Relaxed surfaces of CuNbF8 (P21/c)

Miller indices refer to the conventional cell with roughly a = 11.8 Å, b = 5.0 Å, c = 10.7 Å, beta = 111.3°. A slab's termination, or an adsorbate's site, needn't be the most stable one. Unless it was free, the lattice is the bulk crystal's, which may come from another functional.

A (100) slab (4 Cu, 32 F and 4 Nb atoms), relaxed in r2SCAN+rVV10:
40
Lattice="5.0001 0 0 0 10.2863 0 0 0 23.8464" pbc="T T F"
F 2.6 1.397 7.33
F 4.9 6.54 7.331
F 1.448 4.248 7.445
F 1.052 9.39 7.445
Nb 1.777 0.345 8.583
Nb 0.723 5.488 8.584
F 0.263 1.421 8.741
F 2.237 6.564 8.741
F 4.185 4.533 9.02
F 3.315 9.676 9.02
F 2.391 1.576 10.124
F 1.527 4.372 10.13
F 0.109 6.719 10.124
F 0.973 9.514 10.13
F 4.547 0.932 11.496
F 2.953 6.075 11.497
F 3.627 3.454 11.558
F 3.873 8.598 11.558
Cu 2.92 1.748 11.923
Cu 2.08 4.487 11.923
Cu 4.58 6.891 11.923
Cu 0.42 9.63 11.923
F 2.047 0.16 12.35
F 1.373 2.78 12.288
F 1.127 7.923 12.288
F 0.453 5.303 12.35
F 3.473 1.863 13.716
F 2.609 4.658 13.723
F 4.027 7.007 13.716
F 4.891 9.802 13.722
F 0.815 1.702 14.827
F 1.685 6.845 14.826
F 4.737 4.814 15.106
F 2.763 9.957 15.105
Nb 4.277 0.746 15.263
Nb 3.223 5.89 15.263
F 3.552 1.987 16.402
F 3.948 7.131 16.402
F 2.4 4.838 16.516
F 0.1 9.981 16.516

A (100) slab (8 Cu, 64 F and 8 Nb atoms), relaxed in r2SCAN+rVV10 with the first 52 atoms held:
80
Lattice="5.0001 0 0 0 10.2863 0 0 0 34.2819" pbc="T T F"
F 4.563 0.935 11.498
F 2.937 6.079 11.498
F 3.623 3.461 11.56
F 3.877 8.604 11.56
Cu 2.936 1.749 11.938
Cu 2.064 4.486 11.908
Cu 4.564 6.892 11.938
Cu 0.436 9.629 11.908
F 2.063 0.156 12.349
F 1.377 2.774 12.286
F 0.437 5.299 12.349
F 1.123 7.917 12.286
F 3.506 1.866 13.731
F 2.589 4.651 13.705
F 3.994 7.009 13.731
F 4.911 9.794 13.705
F 0.853 1.699 14.791
F 1.647 6.842 14.791
F 4.712 4.853 15.084
F 2.789 9.996 15.084
Nb 4.33 0.737 15.258
Nb 3.17 5.88 15.258
F 2.313 4.743 16.417
F 0.187 9.886 16.417
F 3.701 1.978 16.456
F 3.799 7.121 16.456
F 1.299 2.23 17.826
F 1.201 7.374 17.826
F 4.814 4.609 17.865
F 2.687 9.752 17.865
Nb 0.67 3.472 19.024
Nb 1.83 8.615 19.024
F 2.211 4.499 19.198
F 0.289 9.642 19.198
F 4.147 2.51 19.491
F 3.353 7.653 19.491
F 1.494 2.343 20.551
F 0.089 4.701 20.577
F 1.006 7.486 20.551
F 2.411 9.844 20.577
F 2.937 4.053 21.933
F 4.563 9.196 21.933
F 3.623 1.435 21.995
F 3.877 6.578 21.995
Cu 2.064 2.46 22.344
Cu 0.436 7.603 22.344
Cu 4.564 4.866 22.374
Cu 2.936 10.009 22.374
F 1.377 0.748 22.722
F 1.123 5.891 22.722
F 0.437 3.273 22.784
F 2.063 8.417 22.784
F 2.626 1.413 7.335
F 4.874 6.557 7.335
F 1.421 4.263 7.442
F 1.079 9.406 7.442
Nb 1.802 0.358 8.585
Nb 0.698 5.501 8.585
F 0.285 1.429 8.742
F 2.215 6.572 8.742
F 4.163 4.541 9.021
F 3.337 9.684 9.021
F 2.408 1.577 10.135
F 1.51 4.371 10.121
F 0.092 6.72 10.135
F 0.99 9.514 10.121
F 2.592 2.632 24.147
F 4.908 7.775 24.147
F 4.01 4.981 24.161
F 3.49 10.124 24.161
F 1.663 4.811 25.261
F 0.837 9.954 25.261
F 4.715 2.78 25.54
F 2.785 7.923 25.54
Nb 3.198 3.851 25.697
Nb 4.302 8.994 25.697
F 3.921 5.089 26.84
F 3.579 10.232 26.84
F 2.374 2.795 26.947
F 0.126 7.938 26.947
